Relaxed structures: Al0.9375Ga0.0625P0.8125Sb0.1875/Al0.6875Ga0.3125As0.4375P0.5625 on GaAs(001)

Each layer is strained to the substrate's lattice, and an alloy is one quasirandom cell.

Bulk Al0.9375Ga0.0625P0.8125Sb0.1875, strained in its (001) plane (15 Al, 1 Ga, 13 P and 3 Sb atoms), relaxed in r2SCAN+rVV10:
32
Lattice="7.9917 0 0 0 7.9917 0 0 0 11.0408" pbc="T T T"
Al 0.125 0.017 0.543
Al 3.855 7.987 0.576
Al 0.03 3.971 0.683
Al 3.964 3.993 0.715
P 1.97 0.028 2.03
Sb 6.005 0.017 2.042
P 1.975 3.972 2.028
P 6.019 3.956 2.024
Al 1.874 5.97 3.295
Al 1.988 2.036 3.417
Al 6.162 5.836 3.447
Al 5.998 2.132 3.565
P 0.048 2.044 4.831
P 3.947 2.07 4.828
P 0.074 5.94 4.84
Sb 3.97 5.969 4.825
Al 0.134 0.004 6.099
Al 3.843 0.165 6.218
Al 0.035 3.981 6.25
Ga 3.97 3.893 6.354
P 1.961 0.023 7.636
Sb 6.013 0.012 7.622
P 1.976 3.973 7.634
P 6.016 3.967 7.632
Al 1.996 5.961 8.946
Al 1.977 2.028 8.974
Al 6.007 2.125 9.115
Al 5.987 5.852 9.083
P 0.045 2.044 10.347
P 0.042 5.944 10.346
P 3.947 2.041 10.355
P 3.945 5.943 10.351

Bulk Al0.6875Ga0.3125As0.4375P0.5625, strained in its (001) plane (11 Al, 7 As, 5 Ga and 9 P atoms), relaxed in r2SCAN+rVV10:
32
Lattice="7.9917 0 0 0 7.9917 0 0 0 10.8784" pbc="T T T"
Al 3.943 4 0.631
Al 3.95 7.987 0.622
Al 0.055 4.046 0.676
Al 0.048 7.941 0.666
P 2.013 4.01 2.019
As 5.981 4.01 2.01
P 2.014 7.977 2.019
As 5.981 7.979 2.01
Al 2.002 2.005 3.321
Al 5.99 2 3.404
Al 2.049 5.986 3.363
Ga 5.943 5.993 3.445
As 0.023 2.006 4.77
As 3.971 2.004 4.775
As 0.021 5.986 4.767
P 3.972 5.988 4.771
Al 3.949 7.94 6.124
Ga 0.005 4.001 6.2
Ga 3.986 4.047 6.154
Ga 0.047 7.988 6.168
P 2.011 4.01 7.503
P 5.977 4.011 7.505
P 2.014 7.976 7.504
As 5.979 7.977 7.509
Al 2.044 1.999 8.796
Al 5.946 2.042 8.848
Ga 2.001 5.989 8.836
Al 5.994 5.951 8.892
As 0.02 2.006 10.187
P 3.975 2.005 10.188
P 0.024 5.986 10.185
P 3.975 5.987 10.186

A superlattice of the two layers (41 Al, 12 As, 7 Ga, 31 P and 5 Sb atoms), relaxed in r2SCAN:
96
Lattice="7.9917 0 0 0 7.9917 0 0 0 32.8835" pbc="T T T"
Al 0.148 0.035 0.62
Al 3.84 7.948 0.646
Al 0.005 3.957 0.715
Al 3.989 4.029 0.74
P 1.977 3.973 2.035
P 1.976 0.026 2.107
Sb 6.007 0.02 2.085
P 6.018 3.959 2.072
Al 1.87 5.955 3.332
Al 1.996 2.05 3.452
Al 6.172 5.841 3.485
Al 5.994 2.132 3.603
Sb 3.973 5.966 4.847
P 0.05 2.049 4.856
P 3.948 2.074 4.861
P 0.076 5.937 4.877
Al 0.136 0.008 6.122
Al 3.841 0.163 6.237
Al 0.034 3.979 6.275
Ga 3.971 3.897 6.378
Sb 6.012 0.012 7.639
P 1.977 3.974 7.65
P 6.016 3.967 7.647
P 1.962 0.023 7.653
Al 1.979 2.029 8.983
Al 1.996 5.96 8.955
Al 6.006 2.128 9.125
Al 5.988 5.848 9.093
P 0.046 2.05 10.347
P 0.044 5.939 10.348
P 3.946 2.045 10.358
P 3.945 5.939 10.355
Al 0.119 0.018 11.564
Al 3.859 7.987 11.604
Al 0.038 3.971 11.729
Al 3.955 3.992 11.761
P 1.965 0.028 13.032
P 6.018 3.956 13.05
Sb 6.007 0.016 13.062
P 1.974 3.973 13.093
Al 1.873 6.004 14.323
Al 1.981 1.998 14.443
Al 6.152 5.835 14.462
Al 6.001 2.131 14.578
P 3.952 2.026 15.835
P 0.06 5.972 15.85
Sb 3.969 5.983 15.846
P 0.038 2.019 15.854
Al 0.046 0.002 17.167
Al 0.081 3.995 17.2
Al 3.952 0.151 17.276
Al 3.917 3.86 17.315
P 1.974 0.023 18.594
As 6.019 0.028 18.586
P 1.97 3.975 18.639
As 6.02 3.975 18.58
Al 1.964 1.997 19.945
Al 2.036 5.996 19.917
Al 6.026 2.004 20.013
Ga 5.952 5.994 19.98
As 3.975 2.001 21.339
As 0.017 5.991 21.329
P 3.975 5.99 21.308
As 0.02 2.005 21.404
Ga 3.987 4.053 22.709
Al 3.952 7.935 22.679
Ga 0.006 4.018 22.783
Ga 0.046 7.974 22.756
P 2.017 4.017 24.067
P 5.973 4.018 24.07
P 2.021 7.97 24.067
As 5.972 7.971 24.072
Al 2.046 2 25.353
Al 5.944 2.039 25.399
Ga 2.005 5.99 25.4
Al 5.991 5.954 25.451
As 0.016 2.003 26.737
P 3.978 2.002 26.737
P 0.02 5.988 26.738
P 3.98 5.989 26.737
Al 3.954 4.004 28.043
Al 3.951 7.982 28.045
Al 0.046 4.047 28.098
Al 0.049 7.939 28.097
P 2.022 4.016 29.404
As 5.974 4.014 29.441
P 2.021 7.969 29.44
As 5.975 7.97 29.434
Al 2.021 2.023 30.698
Al 5.976 1.991 30.814
Al 2.05 5.964 30.772
Ga 5.937 5.998 30.887
As 0.042 2.022 32.114
As 3.957 2.016 32.194
As 0.039 5.969 32.19
P 3.95 5.966 32.217
